Relaxed structures from a DFT study of interstitial H in a stack of amorphous HfO2 between Ti3AlC(001) electrodes

They can include metastable forms and reference structures, such as a clean host or a free molecule. Learned potentials proposed many of the starting structures, and made any amorphous part.

A periodic cell (Al24C16HHf63O126Ti56, net moment 0.5 μB), relaxed in r2SCAN:
286
Lattice="11.7866 0 0 0 11.7866 0 0.6227 -0.4848 26.7096" pbc="T T T"
Al 10.197 2.452 0.032
Al 1.48 5.087 -0.001
Ti 1.816 8.12 0.017
Al 7.436 11.081 0.022
Al 4.383 2.125 0.094
Al 1.641 10.857 0.093
Al 7.407 5.137 0.249
Al 4.55 7.987 0.178
Ti 0.075 6.652 1.827
Ti 8.945 9.598 1.779
Ti 8.945 0.811 1.932
Ti 0.057 3.692 1.939
Ti 2.98 3.675 1.888
Ti 5.955 0.7 1.969
C 1.544 2.188 2.016
C 10.377 5.184 1.968
Ti 2.982 6.547 2.03
Ti 8.987 6.709 1.955
C 7.475 8.108 1.987
Ti 0.092 9.58 2.004
Ti 5.997 9.567 2
C 4.485 11.005 2.023
C 10.392 11.064 2.004
Ti 3.004 0.683 2.101
C 7.417 2.213 2.071
Ti 8.883 3.722 2.131
C 4.491 5.123 2.053
C 1.556 8.081 2.091
Ti 0.092 0.714 2.221
Ti 5.92 3.625 2.171
Ti 5.995 6.61 2.211
Ti 3.073 9.496 2.224
Ti 7.432 2.062 4.142
Al 4.484 2.159 4.124
Al 10.372 2.239 4.109
Ti 1.585 2.334 4.096
Al 1.529 5.124 4.118
Ti 4.347 5.051 4.139
Al 7.484 5.139 4.1
Ti 10.533 5.228 4.075
Ti 1.455 7.927 4.138
Al 4.521 8.068 4.116
Al 10.396 8.118 4.063
Ti 7.521 8.273 4.077
Al 1.541 11.018 4.119
Ti 4.65 11.048 4.135
Ti 10.241 11.01 4.095
Al 7.449 11.057 4.105
Ti 5.987 6.571 5.974
Ti 3.033 9.525 6.02
Ti 3.034 0.706 6.118
Ti 11.822 0.777 6.078
C 1.545 2.194 6.147
Ti 5.96 3.644 6.111
C 10.395 5.174 6.146
Ti 8.937 6.675 6.064
C 7.413 8.104 6.14
Ti 11.833 9.56 6.113
C 7.439 2.211 6.218
Ti 8.942 3.667 6.151
C 4.5 5.116 6.246
Ti 3.006 6.562 6.21
C 1.549 8.088 6.214
C 4.491 10.999 6.235
C 10.386 11.073 6.172
Ti 5.975 0.713 6.327
Ti 8.943 0.78 6.328
Ti 3.085 3.59 6.328
Ti 11.881 3.699 6.322
Ti 8.855 9.645 6.301
Ti 11.888 6.611 6.385
Ti 5.964 9.556 6.384
Al 7.445 5.221 7.965
Al 10.321 8.112 8.045
Al 1.507 11.074 7.967
Al 1.691 5.106 8.102
Al 4.523 7.81 8.064
H 6.06 0.999 8.167
Ti 1.584 2.055 8.213
Al 10.385 2.266 8.241
Ti 10.16 5.239 8.21
Ti 7.449 7.959 8.209
Ti 1.789 8.461 8.228
Al 4.374 2.036 8.299
Ti 7.345 2.464 8.295
Ti 4.837 4.962 8.348
Ti 4.232 10.821 8.327
Ti 10.442 10.955 8.287
Al 7.515 11.194 8.251
O 5.723 9.166 8.487
O 1.607 5.282 9.923
Hf 11.929 6.92 9.948
O 6.699 11.259 9.882
O 1.163 2.242 10.121
O 10.471 2.674 10.087
O 10.635 5.338 10.123
O 4.119 10.167 10.212
O 10.209 10.808 10.249
O 7.363 2.393 10.313
Hf 3.356 6.53 10.25
O 7.447 8.044 10.277
O 4.707 4.931 10.631
O 1.854 8.037 10.657
Hf 6.546 6.142 10.771
Hf 9.334 8.976 10.78
Hf 11.218 0.722 10.883
Hf 12.03 3.976 10.875
Hf 5.945 9.549 10.935
O 1.301 -0.192 10.955
Hf 5.973 1.053 11.041
O 4.98 7.558 11.09
Hf 2.429 9.966 11.212
Hf 2.6 1.589 11.444
O 10.927 7.932 11.414
O 8.285 5.277 11.451
Hf 8.751 3.202 11.613
O 9.516 1.36 11.875
O 4.489 2.354 11.958
O 0.407 5.884 11.998
O 8.078 10.127 11.977
O 2.145 3.589 12.128
O 5.389 11.159 12.126
O 10.607 3.982 12.427
Hf 10.067 6.097 12.447
O 8.759 7.688 12.529
O 0.775 1.618 12.594
O 3.112 6.283 12.599
O 2.946 -0.063 12.726
O 7.103 1.037 12.692
Hf 4.128 4.288 12.66
O 10.966 11.417 12.712
O 6.16 8.721 12.835
O 3.605 9.161 12.778
O 5.758 5.655 12.943
O 1.072 9.548 12.868
Hf 8.942 -0.141 13.041
Hf 1.137 7.522 12.982
O 7.606 3.46 13.248
Hf 4.642 7.527 13.447
Hf 0.998 11.48 13.57
Hf 7.832 8.757 13.899
Hf 4.572 10.818 13.946
O 11.191 7.069 13.999
Hf 1.02 3.108 14.058
O 9.128 5.567 14.343
O 9.505 9.964 14.255
Hf 6.765 1.888 14.5
O 2.952 3.993 14.488
Hf 7.064 5.025 14.529
O 8.682 1.03 14.645
O 5.405 3.526 14.603
O 6.798 10.61 14.552
O 4.822 0.976 14.737
O 11.239 2.283 14.801
O 2.02 7.583 14.788
O 6.84 7.228 14.863
O 2.039 1.562 15.005
O 4.654 8.971 15.13
O 2.719 10.73 15.207
O 0.698 4.933 15.271
O 4.312 6.52 15.328
O 11.985 11.104 15.385
Hf 10.663 5.915 15.658
Hf 3.789 2.524 15.762
O 7.924 3.237 15.753
Hf 2.554 5.681 15.876
Hf 10.561 9.794 15.935
Hf 9.802 1.985 16.038
Hf 2.836 8.886 16.108
O 8.579 8.973 16.348
Hf 7.545 10.837 16.415
O 9.551 -0.282 16.548
O 6.769 0.919 16.471
O 10.219 4.014 16.581
O 6.646 5.311 16.563
O 11.128 7.846 16.632
Hf 5.795 7.484 16.668
Hf 1.664 0.062 16.826
O 3.469 4.314 16.983
O 9.196 6.291 17.044
O 6.164 9.649 17.234
O 1.4 9.807 17.31
O 11.511 1.052 17.374
O 2.249 2.046 17.429
Hf 8.38 4.463 17.381
O 2.014 7.079 17.355
O 4.907 2.373 17.59
O 3.657 -0.202 17.68
O 3.978 8.671 17.837
O 8.952 1.922 18.007
O 4.751 6.349 17.968
Hf 9.103 8.008 18.135
O 10.443 9.764 18.135
O 7.125 7.388 18.286
Hf 6.89 1.502 18.366
Hf 4.983 4.385 18.43
Hf 0.476 8.347 18.4
O 7.856 11.423 18.491
Hf 9.895 0.022 18.593
Hf 0.56 2.424 18.719
O 6.971 3.551 18.671
Hf 4.944 10.32 18.714
O 1.639 0.293 19.141
Hf 3.518 1.444 19.053
O 11.795 4.288 19.088
O 8.936 4.958 19.294
Hf 3.329 7.111 19.266
O 10.717 7.248 19.388
O 5.435 0.493 19.494
O 10.864 1.557 19.828
O 3.516 5.179 19.803
O 1.48 7.434 19.895
O 2.046 2.735 20.002
O 8.498 8.564 20.004
O 4.794 2.975 20.103
O 6.073 5.346 20.134
O 12.251 9.687 20.067
Hf 10.659 5.329 20.233
O 6.2 9.577 20.191
Hf 6.737 7.38 20.3
O 3.571 9.97 20.271
O 9.357 -0.367 20.649
O 7.644 1.927 20.718
Hf 7.642 4.088 20.659
O 4.687 7.612 20.694
Hf 1.849 10.971 20.942
O 3.45 0.872 21.123
Hf 9.617 1.538 21.337
O 9.659 3.684 21.434
O 8.071 6.117 21.424
Hf 8.022 10.013 21.37
Hf 11.618 8.332 21.492
Hf 5.362 1.516 21.587
Hf 4.527 4.791 21.565
O 0.834 0.738 21.814
O 11.308 6.213 21.909
Hf 4.818 9.452 21.929
Hf 1.915 2.441 21.981
O 6.179 11.311 22.075
O 6.273 3.489 22.216
O 6.864 8.397 22.271
O 9.824 8.872 22.274
O 3.732 3.138 22.505
O 0.581 3.832 22.608
O 3.057 5.645 22.64
O 1.359 7.701 22.57
O 0.644 10.099 22.608
O 5.673 6.036 22.849
O 3.195 10.55 22.762
O 10.51 1.663 23.091
Hf 7.525 6.614 23.302
O 8.356 10.691 23.292
Hf 1.121 5.813 23.412
O 4.02 8.257 23.365
Hf 10.412 3.813 23.564
O 5.122 1.335 23.66
O 8.417 4.641 23.67
Hf 12.085 0.216 23.777
O 2.175 1.517 23.886
Hf 2.061 9.008 23.931
Hf 6.882 -0.087 24.189
Hf 6.848 3.523 24.287
Hf 4.161 6.439 24.307
Hf 9.688 9.268 24.294
Hf 3.651 -0.035 24.594
O 7.712 1.758 24.599
O 11.293 5.311 24.589
O 5.3 10.531 24.595
Hf 3.555 2.978 24.721
O 4.987 4.436 24.658
O 8.449 7.684 24.692
O 10.691 10.937 24.691
O 2.196 7.079 24.815
O 11.396 8.269 24.758
O 2.231 4.514 24.865
O 1.732 10.883 24.913
O 10.341 3.085 25.367
O 11.969 1.034 25.681
Al 11.23 7.778 26.534
Ti 10.925 4.688 26.551
Ti 7.913 7.484 26.601
Ti 5.143 10.289 26.629
Ti 1.835 1.512 26.683
Ti 7.946 1.815 26.698
Ti 5.392 4.699 26.688
Ti 11.146 10.995 26.661
